Relaxed surfaces of Zn2Al2S5 (C2)

Miller indices refer to the conventional cell with roughly a = 11.9 Å, b = 5.3 Å, c = 8.4 Å, beta = 135.0°. A slab's termination, or an adsorbate's site, needn't be the most stable one. Unless it was free, the lattice is the bulk crystal's, which may come from another functional.

A (001) slab (6 Al, 15 S and 6 Zn atoms), relaxed in r2SCAN:
27
Lattice="5.3232 0 0 2.6616 5.8414 0 0 0 30.6868" pbc="T T F"
S 1.259 1.59 6.863
Zn 2.361 3.171 7.892
S 6.664 5.207 8.134
Al 5.481 1.024 8.64
S 4.127 2.824 9.374
Al 5.416 4.679 9.951
S 1.323 0.472 10.522
Zn 2.621 2.281 11.243
S 6.668 4.138 11.708
S 4.006 1.699 12.978
Zn 5.287 3.546 13.452
S 4.01 5.374 14.158
Al 2.758 1.2 14.742
S 1.421 2.999 15.343
Al 2.758 4.798 15.945
S 4.01 0.625 16.529
Zn 5.287 2.453 17.234
S 4.006 4.299 17.709
S 1.345 1.86 18.979
Zn 2.621 3.717 19.444
S 6.647 5.526 20.165
Al 5.416 1.319 20.736
S 4.127 3.174 21.312
Al 5.481 4.974 22.047
S 1.34 0.792 22.553
Zn 2.361 2.827 22.795
S 6.582 4.409 23.824

A (30-1) slab (12 Al, 30 S and 12 Zn atoms), relaxed in r2SCAN:
54
Lattice="5.3232 0 0 0 18.7826 0 0 0 23.409" pbc="T T F"
S 0.785 13.083 6.213
S 1.424 2.012 6.673
S 1.337 5.696 6.963
S 1.361 16.692 6.966
S 1.454 9.438 7.107
Al 0.285 14.844 7.325
Al 0.441 3.728 7.408
Zn 0.222 11.368 7.438
Zn 0.279 7.592 7.68
Zn 2.354 1.515 8.657
Al 2.699 16.757 8.706
S 3.922 18.621 8.686
S 3.945 14.845 8.845
S 4.079 3.684 8.904
Zn 2.683 5.613 8.891
Al 2.669 9.386 9.008
S 3.909 7.519 9.113
S 3.946 11.244 9.081
Zn 5.192 18.704 10.595
S 1.303 1.737 10.712
S 1.268 12.955 10.7
S 1.368 16.744 10.66
Al 0.073 3.581 10.813
S 1.336 5.467 10.82
S 1.307 9.278 10.823
Zn 5.22 14.813 10.808
Al 0.012 11.125 10.866
Al 2.673 16.702 12.543
S 3.998 3.577 12.589
Al 2.735 5.463 12.596
Zn 2.558 13.014 12.601
S 3.969 18.549 12.586
S 3.965 7.307 12.697
S 4.029 11.083 12.749
S 3.929 14.872 12.709
Zn 2.531 9.123 12.814
S 1.247 1.525 14.296
S 1.285 16.583 14.328
Al 0.007 18.441 14.401
Zn 0.021 3.431 14.518
S 1.417 5.361 14.505
S 1.284 12.982 14.564
S 1.26 9.206 14.723
Al 0.037 11.07 14.703
Zn 5.016 7.53 14.752
Zn 2.94 1.452 15.729
Al 3.103 5.316 16.001
Zn 2.884 16.459 15.971
Al 2.947 12.983 16.084
S 4.116 18.389 16.302
S 3.999 3.348 16.446
S 4.023 11.135 16.443
S 4.085 7.033 16.736
S 3.446 14.744 17.196

A (221) slab (12 Al, 30 S and 12 Zn atoms), relaxed in r2SCAN with the first 18 atoms held:
54
Lattice="6.4192 0 0 -1.7189 15.3404 0 0 0 23.5735" pbc="T T F"
S 0.123 2.296 10.815
Zn 4.419 6.17 10.759
S 4.446 8.469 10.849
S 2.596 14.53 10.839
Al 2.227 3.113 10.92
S 2.224 5.37 10.882
Zn 0.233 9.104 10.86
S 0.345 11.546 10.902
Al 2.536 12.314 10.89
Zn 3.173 0.009 12.653
S 3.2 2.308 12.744
S 1.349 8.369 12.733
S 3.577 11.476 12.709
Zn 5.406 2.943 12.755
S 5.518 5.385 12.796
Al 1.289 6.152 12.785
Al -0.738 12.292 12.815
S -0.741 14.549 12.776
S 2.586 5.243 6.175
S 2.626 14.803 6.817
S 0.331 11.452 6.911
S 0.078 2.416 7.133
S 4.468 8.489 7.109
Zn 2.159 3.48 7.337
Zn 4.16 6.14 7.363
Al 6.188 0.22 7.541
Al 0.014 9.463 7.536
Zn -0.759 12.269 8.71
Zn 1.623 15.075 8.801
S 1.355 8.34 8.918
S -0.615 14.568 8.941
S 3.332 2.382 9.041
Al 5.492 3.195 9.014
S 5.608 5.404 8.953
Al 3.443 9.264 9.003
S 3.446 11.518 8.978
S 0.178 2.239 14.582
S 2.316 5.228 14.6
S 4.46 8.341 14.646
Zn 0.223 9.24 14.593
Al 4.403 6.107 14.708
S 0.24 11.523 14.651
Zn 2.471 12.139 14.712
S 2.582 14.62 14.707
Al -1.615 15.327 14.728
Zn 0.967 6.305 16.086
Al 3.122 9.399 16.072
Zn 5.215 2.97 16.187
Al 3.006 0.321 16.279
S 5.399 5.293 16.538
S 3.505 11.408 16.596
S -0.621 14.694 16.592
S 1.214 8.452 16.662
S 3.648 2.026 17.398
